Relaxed crystal structures

ZrRhZn (Cmcm), relaxed in r2SCAN+rVV10:
{"group": "Cmcm", "cell": {"a": 4.211, "b": 9.106, "c": 5.202}, "sites": [["Zr", "4c", 0, 0.2899, 0.25], ["Rh", "4c", 0, 0.5989, 0.25], ["Zn", "4a", 0, 0, 0]]}

ZrRhGe (Pnma), relaxed in r2SCAN+rVV10:
{"group": "Pnma", "cell": {"a": 6.605, "b": 3.987, "c": 7.55}, "sites": [["Zr", "4c", 0.0214, 0.25, 0.6918], ["Rh", "4c", 0.1452, 0.25, 0.0666], ["Ge", "4c", 0.2663, 0.25, 0.3855]]}

AlZrTe (P4/nmm), relaxed in r2SCAN+rVV10:
{"group": "P4/nmm", "origin": 2, "cell": {"a": 3.886, "c": 8.833}, "sites": [["Zr", "2c", 0.25, 0.25, 0.259], ["Al", "2a", 0.75, 0.25, 0], ["Te", "2c", 0.25, 0.25, 0.6288]]}

ZrGeTe (I4/mmm), relaxed in r2SCAN+rVV10:
{"group": "I4/mmm", "cell": {"a": 3.91, "c": 16.995}, "sites": [["Zr", "4e", 0, 0, 0.1217], ["Ge", "4c", 0, 0.5, 0], ["Te", "4e", 0, 0, 0.3095]]}

ZrGeTe (I4/mmm), relaxed in r2SCAN+rVV10:
{"group": "I4/mmm", "cell": {"a": 3.883, "c": 51.698}, "sites": [["Zr", "4e", 0, 0, 0.0404], ["Zr", "4e", 0, 0, 0.2074], ["Zr", "4e", 0, 0, 0.3749], ["Ge", "4c", 0, 0.5, 0], ["Ge", "8g", 0, 0.5, 0.1662], ["Te", "4e", 0, 0, 0.1032], ["Te", "4e", 0, 0, 0.2708], ["Te", "4e", 0, 0, 0.4368]]}
